Relaxed surfaces of N5Hf8In4 (P-6m2)

Miller indices refer to the conventional cell with roughly a = 3.2 Å, c = 30.5 Å. A slab's termination, or an adsorbate's site, needn't be the most stable one. Unless it was free, the lattice is the bulk crystal's, which may come from another functional.

A (0001) slab (8 Hf, 4 In and 5 N atoms), relaxed in r2SCAN:
17
Lattice="3.2174 0 0 -1.6087 2.7864 0 0 0 42.651" pbc="T T F"
In 0 0 7.439
Hf 0 1.858 9.953
N 1.609 0.929 11.218
Hf 0 0 12.47
In 0 1.858 14.923
Hf 0 0 17.382
N 1.609 0.929 18.667
Hf 0 1.858 19.889
N 0 0 21.325
Hf 0 1.858 22.762
N 1.609 0.929 23.984
Hf 0 0 25.269
In 0 1.858 27.728
Hf 0 0 30.181
N 1.609 0.929 31.432
Hf 0 1.858 32.698
In 0 0 35.212
